Relaxed structures from a DFT study of gaseous CCl2I2; name: dichlorodiiodomethane

They can include metastable forms and fragments. An ion may have rearranged or come apart. Learned potentials proposed many of the starting structures.

The neutral form of CCl2I2 (1 C, 2 Cl and 2 I atoms, singlet), relaxed in ωB97X-D3(BJ):
5
pbc="F F F"
C 0.011 0.001 -0.087
Cl 1.449 -0.559 -0.928
Cl -1.163 0.59 -1.254
I -0.834 -1.606 1.022
I 0.537 1.573 1.247

The cation of CCl2I2 (1 C, 2 Cl and 2 I atoms, charge +1, doublet), relaxed in ωB97X-D3(BJ):
5
pbc="F F F"
C -0.003 0.098 -0.22
Cl 1.355 0.077 -1.27
Cl -1.379 0.889 -0.873
I -0.458 -1.834 0.602
I 0.484 0.769 1.762

The anion of CCl2I2 (1 C, 2 Cl and 2 I atoms, charge -1, doublet), relaxed in ωB97X-D3(BJ):
5
pbc="F F F"
C -0.094 0.163 0.09
Cl -1.702 0.578 -0.483
Cl 0.869 1.617 0.309
I 1.134 -1.415 -1.82
I -0.207 -0.944 1.904
